Relaxed crystal structures

Y2Si2O7 (C2/m), relaxed in HSE06:
{"group": "C2/m", "cell": {"a": 6.863, "b": 9, "c": 4.737, "beta": 101.92}, "sites": [["Y", "4g", 0, 0.3074, 0], ["Si", "4i", 0.2176, 0, 0.4114], ["O", "2c", 0, 0, 0.5], ["O", "4i", 0.3801, 0, 0.7132], ["O", "8j", 0.2347, 0.1487, 0.2211]]}

YNbO4 (I41/amd), relaxed in HSE06:
{"group": "I4_1/amd", "origin": 2, "cell": {"a": 7.239, "c": 6.649}, "sites": [["Y", "4a", 0, 0.75, 0.125], ["Nb", "4b", 0, 0.25, 0.375], ["O", "16h", 0, 0.4412, 0.1944]]}

Y2Ge2O7 (C2/m), relaxed in HSE06:
{"group": "C2/m", "cell": {"a": 6.975, "b": 9.158, "c": 4.964, "beta": 102.3}, "sites": [["Y", "4g", 0, 0.3071, 0], ["Ge", "4i", 0.2281, 0, 0.4083], ["O", "2c", 0, 0, 0.5], ["O", "4i", 0.3976, 0, 0.7224], ["O", "8j", 0.2385, 0.1572, 0.2118]]}

YScSiO5 (C2/c), relaxed in HSE06:
{"group": "C2/c", "cell": {"a": 14.032, "b": 6.581, "c": 10.173, "beta": 122.1}, "sites": [["Y", "8f", 0.5377, 0.7572, 0.4681], ["Sc", "8f", 0.1401, 0.3795, 0.8404], ["Si", "8f", 0.314, 0.589, 0.1931], ["O", "8f", 0.4118, 0.5074, 0.3612], ["O", "8f", 0.3712, 0.7938, 0.1694], ["O", "8f", 0.1997, 0.64, 0.188], ["O", "8f", 0.2934, 0.4203, 0.0637], ["O", "8f", 0.019, 0.4021, 0.8909]]}

BaY4Si5O17 (P21/m), relaxed in HSE06:
{"group": "P2_1/m", "cell": {"a": 5.538, "b": 19.843, "c": 6.876, "beta": 106.72}, "sites": [["Ba", "2e", 0.7442, 0.25, 0.8063], ["Y", "4f", 0.1462, 0.1583, 0.4804], ["Y", "4f", 0.8016, 0.0384, 0.1178], ["Si", "2e", 0.5614, 0.25, 0.2794], ["Si", "4f", 0.27, 0.1354, 0.0069], ["Si", "4f", 0.6956, 0.0609, 0.5948], ["O", "2e", 0.3651, 0.25, 0.4147], ["O", "2e", 0.8534, 0.25, 0.417], ["O", "4f", 0.5142, 0.184, 0.1291], ["O", "4f", 0.1347, 0.1726, 0.7959], ["O", "4f", 0.0798, 0.1289, 0.1485], ["O", "4f", 0.3977, 0.0635, 0.9827], ["O", "4f", 0.8738, 0.0344, 0.8126], ["O", "4f", 0.8676, 0.0735, 0.44], ["O", "4f", 0.5406, 0.1279, 0.6136], ["O", "2d", 0.5, 0, 0.5]]}

BaY2Si3O10 (P21/m), relaxed in HSE06:
{"group": "P2_1/m", "cell": {"a": 5.422, "b": 12.227, "c": 6.857, "beta": 106.39}, "sites": [["Ba", "2e", 0.7634, 0.25, 0.0128], ["Y", "4f", 0.1588, 0.0989, 0.6838], ["Si", "2e", 0.5807, 0.25, 0.4864], ["Si", "4f", 0.3039, 0.0611, 0.213], ["O", "2e", 0.3731, 0.25, 0.6151], ["O", "2e", 0.874, 0.25, 0.6313], ["O", "4f", 0.5442, 0.1434, 0.3364], ["O", "4f", 0.1606, 0.1215, 0.0025], ["O", "4f", 0.1047, 0.0491, 0.3525], ["O", "4f", 0.4353, 0.946, 0.1905]]}

BaY4Ge3Si2O17 (P21/m), relaxed in HSE06:
{"group": "P2_1/m", "cell": {"a": 5.592, "b": 20.246, "c": 6.966, "beta": 106.59}, "sites": [["Ba", "2e", 0.7324, 0.25, 0.795], ["Y", "4f", 0.1417, 0.1575, 0.4785], ["Y", "4f", 0.8038, 0.038, 0.1219], ["Ge", "2e", 0.5672, 0.25, 0.2763], ["Ge", "4f", 0.2645, 0.1331, -0.0018], ["Si", "4f", 0.6913, 0.0605, 0.595], ["O", "2e", 0.3537, 0.25, 0.4151], ["O", "2e", 0.8716, 0.25, 0.4296], ["O", "4f", 0.537, 0.1815, 0.1156], ["O", "4f", 0.1146, 0.1749, 0.7829], ["O", "4f", 0.0751, 0.1263, 0.1574], ["O", "4f", 0.4029, 0.0586, 0.9716], ["O", "4f", 0.8723, 0.0356, 0.8119], ["O", "4f", 0.8614, 0.0736, 0.441], ["O", "4f", 0.5319, 0.126, 0.6096], ["O", "2d", 0.5, 0, 0.5]]}

SrY4Ge3Si2O17 (P21/m), relaxed in HSE06:
{"group": "P2_1/m", "cell": {"a": 5.575, "b": 20.036, "c": 6.952, "beta": 106.16}, "sites": [["Sr", "2e", 0.7418, 0.25, 0.7586], ["Y", "4f", 0.1489, 0.1573, 0.4766], ["Y", "4f", 0.8013, 0.0396, 0.1192], ["Ge", "2e", 0.573, 0.25, 0.2643], ["Ge", "4f", 0.2631, 0.1337, 0.9906], ["Si", "4f", 0.6943, 0.0607, 0.5957], ["O", "2e", 0.3648, 0.25, 0.4109], ["O", "2e", 0.8743, 0.25, 0.4242], ["O", "4f", 0.5417, 0.1811, 0.1031], ["O", "4f", 0.1043, 0.1759, 0.7782], ["O", "4f", 0.0832, 0.1263, 0.1579], ["O", "4f", 0.4005, 0.0585, 0.9611], ["O", "4f", 0.8739, 0.035, 0.8111], ["O", "4f", 0.863, 0.074, 0.4395], ["O", "4f", 0.5392, 0.1277, 0.6131], ["O", "2d", 0.5, 0, 0.5]]}

Y2Ge2O7 (C2/m), relaxed in r2SCAN:
{"group": "C2/m", "cell": {"a": 7.004, "b": 9.136, "c": 4.956, "beta": 102.1}, "sites": [["Y", "4g", 0, 0.3058, 0], ["Ge", "4i", 0.2286, 0, 0.4104], ["O", "2c", 0, 0, 0.5], ["O", "4i", 0.3972, 0, 0.7241], ["O", "8j", 0.2399, 0.1578, 0.2139]]}

BaY4Ge3Si2O17 (P21/m), relaxed in HSE06:
{"group": "P2_1/m", "cell": {"a": 5.653, "b": 20.049, "c": 6.972, "beta": 106.56}, "sites": [["Ba", "2e", 0.7583, 0.25, 0.7983], ["Y", "4f", 0.1542, 0.1588, 0.4715], ["Y", "4f", 0.7987, 0.0404, 0.1098], ["Ge", "2e", 0.5652, 0.25, 0.265], ["Si", "4f", 0.2718, 0.1331, -0.0058], ["Ge", "4f", 0.7079, 0.0639, 0.5948], ["O", "2e", 0.3546, 0.25, 0.4034], ["O", "2e", 0.8704, 0.25, 0.4141], ["O", "4f", 0.5214, 0.1804, 0.1035], ["O", "4f", 0.131, 0.1685, 0.7849], ["O", "4f", 0.0957, 0.1288, 0.1435], ["O", "4f", 0.3985, 0.0617, 0.9721], ["O", "4f", 0.8914, 0.034, 0.8222], ["O", "4f", 0.8825, 0.0753, 0.4262], ["O", "4f", 0.5467, 0.1355, 0.6112], ["O", "2d", 0.5, 0, 0.5]]}

BaY4Ge3Si2O17 (P-1), relaxed in HSE06:
{"group": "P-1", "cell": {"a": 5.608, "b": 20.239, "c": 6.961, "alpha": 85.38, "beta": 106.61, "gamma": 92.49}, "sites": [["Ba", "2i", 0.2442, 0.3439, 0.0262], ["Y", "2i", 0.6398, 0.2525, 0.718], ["Y", "2i", 0.6493, 0.4371, 0.6877], ["Y", "2i", 0.2925, 0.1336, 0.3856], ["Y", "2i", 0.6861, 0.0568, 0.1692], ["Ge", "2i", 0.0699, 0.3456, 0.5], ["Ge", "2i", 0.7643, 0.2288, 0.245], ["Ge", "2i", 0.7954, 0.4688, 0.2026], ["Si", "2i", 0.1879, 0.1539, 0.8568], ["Si", "2i", 0.7824, 0.0366, 0.695], ["O", "2i", 0.8506, 0.3447, 0.6329], ["O", "2i", 0.3727, 0.346, 0.6571], ["O", "2i", 0.0417, 0.2759, 0.3582], ["O", "2i", 0.6279, 0.2727, 0.0209], ["O", "2i", 0.568, 0.2232, 0.4001], ["O", "2i", 0.8953, 0.1538, 0.2332], ["O", "2i", 0.0479, 0.413, 0.3208], ["O", "2i", 0.6128, 0.4302, -0.0033], ["O", "2i", 0.6191, 0.4769, 0.3711], ["O", "2i", 0.953, 0.5419, 0.1685], ["O", "2i", 0.3692, 0.1322, 0.0807], ["O", "2i", 0.3551, 0.1687, 0.6983], ["O", "2i", 0.0214, 0.2174, 0.8518], ["O", "2i", 1.0115, 0.0886, 0.7826], ["O", "2i", 0.6197, 0.0659, 0.4744], ["O", "2i", 0.6137, 0.0264, 0.852], ["O", "2i", 0.9116, 0.9671, 0.6837]]}
